Relaxed structures: NaAgZnSiTe4

In NaAgZnSiTe4, every Zn atom was replaced by Mg, Cd or Hg. Each began in the structure of NaAgZnSiTe4, and the atoms and the lattice relaxed within its symmetry.

NaAgZnSiTe4 (I-4), relaxed in HSE06:
{"group": "I-4", "cell": {"a": 6.729, "c": 11.19}, "sites": [["Ag", "2a", 0, 0, 0], ["Na", "2d", 0, 0.5, 0.75], ["Si", "2c", 0, 0.5, 0.25], ["Te", "8g", 0.2067, 0.2738, 0.3783], ["Zn", "2b", 0, 0, 0.5]]}

NaAgZnSiTe4 (I-4), relaxed in HISS:
{"group": "I-4", "cell": {"a": 6.716, "c": 11.095}, "sites": [["Ag", "2a", 0, 0, 0], ["Na", "2d", 0, 0.5, 0.75], ["Si", "2c", 0, 0.5, 0.25], ["Te", "8g", 0.205, 0.2736, 0.3783], ["Zn", "2b", 0, 0, 0.5]]}

NaAgMgSiTe4 (I-4), relaxed in PBEsol:
{"group": "I-4", "cell": {"a": 6.823, "c": 11.004}, "sites": [["Ag", "2a", 0, 0, 0], ["Mg", "2b", 0, 0, 0.5], ["Na", "2d", 0, 0.5, 0.75], ["Si", "2c", 0, 0.5, 0.25], ["Te", "8g", 0.2137, 0.718, 0.1221]]}

NaAgMgSiTe4 (I-4), relaxed in r2SCAN:
{"group": "I-4", "cell": {"a": 6.853, "c": 11.201}, "sites": [["Ag", "2a", 0, 0, 0], ["Mg", "2b", 0, 0, 0.5], ["Na", "2d", 0, 0.5, 0.75], ["Si", "2c", 0, 0.5, 0.25], ["Te", "8g", 0.2144, 0.2844, 0.3764]]}

NaAgMgSiTe4 (I-4), relaxed in HISS:
{"group": "I-4", "cell": {"a": 6.833, "c": 11.214}, "sites": [["Ag", "2a", 0, 0, 0], ["Mg", "2b", 0, 0, 0.5], ["Na", "2d", 0, 0.5, 0.75], ["Si", "2c", 0, 0.5, 0.25], ["Te", "8g", 0.2118, 0.2852, 0.3755]]}

NaAgCdSiTe4 (I-4), relaxed in PBEsol:
{"group": "I-4", "cell": {"a": 6.784, "c": 11.225}, "sites": [["Ag", "2a", 0, 0, 0], ["Cd", "2b", 0, 0, 0.5], ["Na", "2d", 0, 0.5, 0.75], ["Si", "2c", 0, 0.5, 0.25], ["Te", "8g", 0.2134, 0.7209, 0.1246]]}

NaAgCdSiTe4 (I-4), relaxed in r2SCAN:
{"group": "I-4", "cell": {"a": 6.849, "c": 11.352}, "sites": [["Ag", "2a", 0, 0, 0], ["Cd", "2b", 0, 0, 0.5], ["Na", "2d", 0, 0.5, 0.75], ["Si", "2c", 0, 0.5, 0.25], ["Te", "8g", 0.2135, 0.7182, 0.1262]]}

NaAgCdSiTe4 (I-4), relaxed in HISS:
{"group": "I-4", "cell": {"a": 6.819, "c": 11.372}, "sites": [["Ag", "2a", 0, 0, 0], ["Cd", "2b", 0, 0, 0.5], ["Na", "2d", 0, 0.5, 0.75], ["Si", "2c", 0, 0.5, 0.25], ["Te", "8g", 0.2134, 0.7151, 0.1268]]}

NaAgHgSiTe4 (I-4), relaxed in PBEsol:
{"group": "I-4", "cell": {"a": 6.776, "c": 11.283}, "sites": [["Ag", "2a", 0, 0, 0], ["Hg", "2b", 0, 0, 0.5], ["Na", "2d", 0, 0.5, 0.75], ["Si", "2c", 0, 0.5, 0.25], ["Te", "8g", 0.2129, 0.7221, 0.1254]]}

NaAgHgSiTe4 (I-4), relaxed in r2SCAN:
{"group": "I-4", "cell": {"a": 6.845, "c": 11.387}, "sites": [["Ag", "2a", 0, 0, 0], ["Hg", "2b", 0, 0, 0.5], ["Na", "2d", 0, 0.5, 0.75], ["Si", "2c", 0, 0.5, 0.25], ["Te", "8g", 0.2129, 0.7194, 0.1269]]}

NaAgHgSiTe4 (I-4), relaxed in HISS:
{"group": "I-4", "cell": {"a": 6.804, "c": 11.401}, "sites": [["Ag", "2a", 0, 0, 0], ["Hg", "2b", 0, 0, 0.5], ["Na", "2d", 0, 0.5, 0.75], ["Si", "2c", 0, 0.5, 0.25], ["Te", "8g", 0.2141, 0.7157, 0.1273]]}

NaAgCdSiTe4 (I-4), held on the lattice of NaAgZnSiTe4, relaxed in HSE06:
{"group": "I-4", "cell": {"a": 6.729, "c": 11.19}, "sites": [["Ag", "2a", 0, 0, 0], ["Cd", "2b", 0, 0, 0.5], ["Na", "2d", 0, 0.5, 0.75], ["Si", "2c", 0, 0.5, 0.25], ["Te", "8g", 0.2158, 0.7203, 0.1274]]}

NaAgCdSiTe4 (I-4), held on the lattice of NaAgZnSiTe4, relaxed in PBEsol:
{"group": "I-4", "cell": {"a": 6.661, "c": 11.028}, "sites": [["Ag", "2a", 0, 0, 0], ["Cd", "2b", 0, 0, 0.5], ["Na", "2d", 0, 0.5, 0.75], ["Si", "2c", 0, 0.5, 0.25], ["Te", "8g", 0.2165, 0.7244, 0.1259]]}

NaAgCdSiTe4 (I-4), held on the lattice of NaAgZnSiTe4, relaxed in r2SCAN:
{"group": "I-4", "cell": {"a": 6.733, "c": 11.091}, "sites": [["Ag", "2a", 0, 0, 0], ["Cd", "2b", 0, 0, 0.5], ["Na", "2d", 0, 0.5, 0.75], ["Si", "2c", 0, 0.5, 0.25], ["Te", "8g", 0.2162, 0.7219, 0.1271]]}

NaAgCdSiTe4 (I-4), held on the lattice of NaAgZnSiTe4, relaxed in HISS:
{"group": "I-4", "cell": {"a": 6.716, "c": 11.095}, "sites": [["Ag", "2a", 0, 0, 0], ["Cd", "2b", 0, 0, 0.5], ["Na", "2d", 0, 0.5, 0.75], ["Si", "2c", 0, 0.5, 0.25], ["Te", "8g", 0.2158, 0.7189, 0.1274]]}
